Relaxed crystal structures

RaMgSi (P4/nmm), relaxed in r2SCAN:
{"group": "P4/nmm", "origin": 2, "cell": {"a": 4.707, "c": 8.125}, "sites": [["Ra", "2c", 0.25, 0.25, 0.6618], ["Mg", "2a", 0.75, 0.25, 0], ["Si", "2c", 0.25, 0.25, 0.1945]]}

BaMgPt (P4/nmm), relaxed in r2SCAN:
{"group": "P4/nmm", "origin": 2, "cell": {"a": 4.417, "c": 8.353}, "sites": [["Ba", "2c", 0.25, 0.25, 0.6628], ["Mg", "2a", 0.75, 0.25, 0], ["Pt", "2c", 0.25, 0.25, 0.1933]]}

BaMgIr (P4/nmm), relaxed in r2SCAN:
{"group": "P4/nmm", "origin": 2, "cell": {"a": 4.303, "c": 8.209}, "sites": [["Ba", "2c", 0.25, 0.25, 0.6645], ["Mg", "2a", 0.75, 0.25, 0], ["Ir", "2c", 0.25, 0.25, 0.2026]]}

BaMgC (P4/nmm), relaxed in r2SCAN:
{"group": "P4/nmm", "origin": 2, "cell": {"a": 3.88, "c": 10.166}, "sites": [["Ba", "2c", 0.25, 0.25, 0.7358], ["Mg", "2a", 0.75, 0.25, 0], ["C", "2c", 0.25, 0.25, 0.1215]]}

BaMgSi (P4/nmm), relaxed in PBEsol:
{"group": "P4/nmm", "origin": 2, "cell": {"a": 4.591, "c": 7.757}, "sites": [["Ba", "2c", 0.25, 0.25, 0.6591], ["Mg", "2a", 0.75, 0.25, 0], ["Si", "2c", 0.25, 0.25, 0.2069]]}
